Relaxed structures from a DFT study of the etch step (*Si)3SiF + FNO(g) → (*Si)2SiF2 + *Si(NO) (FNO breaking the Si-Si back bond) on Si(111), with one F on each top Si atom

They can include metastable forms and reference structures, such as a clean host or a free molecule. Learned potentials proposed many of the starting structures, and made any amorphous part.

A slab (F10H9NOSi54, net moment 1 μB), relaxed in r2SCAN+rVV10 with the first 27 atoms held:
75
Lattice="11.531 0 0 -5.7655 9.9861 0 0 0 25" pbc="T T F"
H 1.922 1.11 6
H 5.765 1.11 6
H 9.609 1.11 6
H 0 4.438 6
H 3.844 4.438 6
H 7.687 4.438 6
H -1.922 7.767 6
H 1.922 7.767 6
H 5.766 7.767 6
Si 1.922 1.11 7.495
Si 5.765 1.11 7.495
Si 9.609 1.11 7.495
Si 0 4.438 7.495
Si 3.844 4.438 7.495
Si 7.687 4.438 7.495
Si -1.922 7.767 7.495
Si 1.922 7.767 7.495
Si 5.766 7.767 7.495
Si 0 0 8.28
Si 3.844 0 8.28
Si 7.687 0 8.28
Si -1.922 3.329 8.28
Si 1.922 3.329 8.28
Si 5.766 3.329 8.28
Si -3.844 6.657 8.28
Si 0 6.657 8.28
Si 3.844 6.657 8.28
Si 3.842 0.01 10.634
Si 11.526 0.004 10.628
Si -1.92 3.324 10.628
Si 1.928 3.332 10.637
Si 5.769 3.331 10.623
Si 0.013 6.65 10.635
Si 3.848 6.656 10.625
Si 7.686 6.654 10.613
Si 1.92 9.985 10.628
Si 0.005 2.222 11.424
Si 3.851 2.234 11.444
Si 7.685 2.218 11.418
Si -1.928 5.55 11.395
Si 1.94 5.546 11.448
Si 5.763 5.546 11.414
Si -3.85 8.87 11.396
Si -0.006 8.874 11.411
Si 3.839 8.875 11.416
Si -1.984 5.535 13.736
Si 5.629 5.46 13.741
Si -3.887 8.829 13.737
Si 0.019 2.234 13.783
Si 3.869 2.224 13.806
Si 7.689 2.215 13.773
Si 1.921 5.561 13.812
Si -0.029 8.864 13.763
Si 3.832 8.878 13.772
Si 1.92 1.064 14.519
Si 5.771 1.09 14.534
Si 9.621 1.118 14.526
Si -0.054 4.472 14.516
Si 7.595 4.45 14.498
Si -1.962 7.748 14.508
Si 5.711 7.684 14.504
Si 1.895 7.784 14.533
Si 3.55 4.294 14.955
F 2.461 3.612 15.997
F 1.893 0.939 16.122
F 5.788 1.077 16.139
F 9.635 1.121 16.134
F -0.17 4.501 16.121
F 7.643 4.466 16.102
F -1.957 7.749 16.113
F 5.758 7.719 16.105
F 1.896 7.803 16.139
F 4.464 4.869 16.158
O 0.568 2.497 18.134
N 1.335 3.274 18.382

A slab (F10H9NOSi54), relaxed in r2SCAN+rVV10 with the first 27 atoms held:
75
Lattice="11.531 0 0 -5.7655 9.9861 0 0 0 25" pbc="T T F"
H 1.922 1.11 6
H 5.765 1.11 6
H 9.609 1.11 6
H 0 4.438 6
H 3.844 4.438 6
H 7.687 4.438 6
H -1.922 7.767 6
H 1.922 7.767 6
H 5.766 7.767 6
Si 1.922 1.11 7.495
Si 5.765 1.11 7.495
Si 9.609 1.11 7.495
Si 0 4.438 7.495
Si 3.844 4.438 7.495
Si 7.687 4.438 7.495
Si -1.922 7.767 7.495
Si 1.922 7.767 7.495
Si 5.766 7.767 7.495
Si 0 0 8.28
Si 3.844 0 8.28
Si 7.687 0 8.28
Si -1.922 3.329 8.28
Si 1.922 3.329 8.28
Si 5.766 3.329 8.28
Si -3.844 6.657 8.28
Si 0 6.657 8.28
Si 3.844 6.657 8.28
Si 3.844 0 10.609
Si -1.921 3.328 10.629
Si 1.92 3.337 10.63
Si 5.769 3.334 10.629
Si 0.006 6.651 10.63
Si 3.844 6.657 10.64
Si 7.684 6.652 10.629
Si 1.93 9.984 10.63
Si 5.757 9.984 10.63
Si 0.001 2.218 11.412
Si 3.844 2.215 11.383
Si 7.688 2.218 11.414
Si -1.92 5.548 11.414
Si 1.926 5.55 11.449
Si 5.765 5.548 11.442
Si -3.84 8.878 11.383
Si -0.003 8.878 11.383
Si 3.844 8.872 11.448
Si 3.843 2.216 13.721
Si -3.841 8.879 13.721
Si -0.005 8.879 13.722
Si 0.003 2.218 13.768
Si 7.686 2.216 13.77
Si 5.762 5.55 13.811
Si -1.92 5.55 13.77
Si 1.93 5.555 13.822
Si 3.841 8.866 13.821
Si 1.934 1.103 14.497
Si 5.753 1.104 14.498
Si 9.612 1.112 14.531
Si -0.001 4.435 14.531
Si 7.693 4.435 14.529
Si -1.923 7.78 14.498
Si 3.847 4.405 14.557
Si 1.886 7.788 14.566
Si 5.796 7.781 14.555
F 3.853 6.65 15.973
F 1.95 1.093 16.104
F 5.736 1.096 16.104
F 9.615 1.13 16.139
F 3.853 4.096 16.143
F -0.017 4.423 16.14
F 7.7 4.431 16.138
F -1.925 7.798 16.104
F 1.629 7.939 16.148
F 6.064 7.93 16.142
N 4.371 6.376 17.6
O 3.643 6.839 18.287

A slab (F10H9NOSi54), relaxed in r2SCAN+rVV10 with the first 27 atoms held:
75
Lattice="11.531 0 0 -5.7655 9.9861 0 0 0 25" pbc="T T F"
H 1.922 1.11 6
H 5.765 1.11 6
H 9.609 1.11 6
H 0 4.438 6
H 3.844 4.438 6
H 7.687 4.438 6
H -1.922 7.767 6
H 1.922 7.767 6
H 5.766 7.767 6
Si 1.922 1.11 7.495
Si 5.765 1.11 7.495
Si 9.609 1.11 7.495
Si 0 4.438 7.495
Si 3.844 4.438 7.495
Si 7.687 4.438 7.495
Si -1.922 7.767 7.495
Si 1.922 7.767 7.495
Si 5.766 7.767 7.495
Si 0 0 8.28
Si 3.844 0 8.28
Si 7.687 0 8.28
Si -1.922 3.329 8.28
Si 1.922 3.329 8.28
Si 5.766 3.329 8.28
Si -3.844 6.657 8.28
Si 0 6.657 8.28
Si 3.844 6.657 8.28
Si -0.002 0.008 10.63
Si 3.847 0.006 10.628
Si 7.687 0 10.629
Si -1.916 3.323 10.63
Si 1.922 3.329 10.64
Si 5.763 3.323 10.628
Si -3.843 6.657 10.609
Si 0.008 6.655 10.63
Si 3.835 6.655 10.63
Si 0.004 2.221 11.45
Si 3.843 2.22 11.439
Si 7.689 2.219 11.415
Si -1.925 5.549 11.384
Si 5.769 5.55 11.382
Si -3.843 8.873 11.382
Si 0.001 8.876 11.415
Si 3.845 8.876 11.412
Si 1.922 5.544 11.45
Si -1.925 5.55 13.722
Si 5.768 5.55 13.72
Si -3.844 8.873 13.72
Si 0.008 2.226 13.823
Si 3.84 2.222 13.807
Si 7.688 2.222 13.771
Si 1.92 5.538 13.824
Si -0.002 8.875 13.771
Si 3.846 8.875 13.767
Si 5.768 1.108 14.529
Si 9.607 1.106 14.531
Si 7.686 4.452 14.498
Si -1.934 7.76 14.498
Si 1.924 7.771 14.531
Si 5.777 7.76 14.496
Si 1.926 1.075 14.553
Si -0.035 4.458 14.568
Si 3.875 4.452 14.555
F 1.949 3.319 15.974
F 1.939 0.765 16.14
F 5.767 1.109 16.139
F 9.59 1.092 16.14
F 7.683 4.472 16.104
F -0.29 4.603 16.15
F 4.155 4.599 16.14
F -1.952 7.753 16.104
F 1.927 7.794 16.14
F 5.793 7.751 16.102
N 2.534 2.973 17.569
O 1.812 3.368 18.304

A slab (F10H9NOSi54), relaxed in r2SCAN+rVV10 with the first 27 atoms held:
75
Lattice="11.531 0 0 -5.7655 9.9861 0 0 0 25" pbc="T T F"
H 1.922 1.11 6
H 5.766 1.11 6
H 9.609 1.11 6
H 0 4.438 6
H 3.844 4.438 6
H 7.687 4.438 6
H -1.922 7.767 6
H 1.922 7.767 6
H 5.766 7.767 6
Si 1.922 1.11 7.495
Si 5.766 1.11 7.495
Si 9.609 1.11 7.495
Si 0 4.438 7.495
Si 3.844 4.438 7.495
Si 7.687 4.438 7.495
Si -1.922 7.767 7.495
Si 1.922 7.767 7.495
Si 5.766 7.767 7.495
Si 0 0 8.28
Si 3.844 0 8.28
Si 7.687 0 8.28
Si -1.922 3.329 8.28
Si 1.922 3.329 8.28
Si 5.766 3.329 8.28
Si -3.844 6.658 8.28
Si 0 6.658 8.28
Si 3.844 6.658 8.28
Si -1.906 3.326 10.616
Si 1.91 3.334 10.616
Si 5.763 3.319 10.626
Si 7.667 6.634 10.649
Si 0.017 6.682 10.612
Si -1.938 9.984 10.628
Si 1.922 9.974 10.62
Si 5.763 9.984 10.627
Si 3.868 6.635 10.669
Si 0.004 2.214 11.417
Si 3.824 2.225 11.391
Si 7.701 2.217 11.365
Si 1.915 5.546 11.407
Si -1.897 5.555 11.355
Si -3.857 8.861 11.421
Si -0.011 8.897 11.424
Si 3.847 8.872 11.408
Si 5.778 5.493 11.546
Si 7.693 2.249 13.694
Si 3.75 2.34 13.72
Si 1.817 5.618 13.735
Si -1.724 5.654 13.675
Si 3.758 8.945 13.743
Si -0.029 2.217 13.772
Si -3.84 8.904 13.774
Si -0.031 9.006 13.781
Si 6.253 5.352 13.934
Si 1.924 1.143 14.504
Si 9.548 1.141 14.495
Si 5.696 1.261 14.482
Si 0.032 4.435 14.506
Si 8.176 4.36 14.545
Si -1.904 7.828 14.533
Si 1.844 7.828 14.514
O 4.155 6.101 14.638
Si 3.561 4.502 14.777
Si 5.699 8.262 14.803
F 5.454 4.132 14.885
N 5.596 6.556 14.936
F 1.983 1.149 16.103
F 9.494 1.164 16.095
F 5.721 1.285 16.084
F 8.268 4.252 16.137
F -0.015 4.458 16.107
F -1.919 7.747 16.131
F 1.875 7.794 16.114
F 5.715 8.931 16.248
F 3.288 4.139 16.294
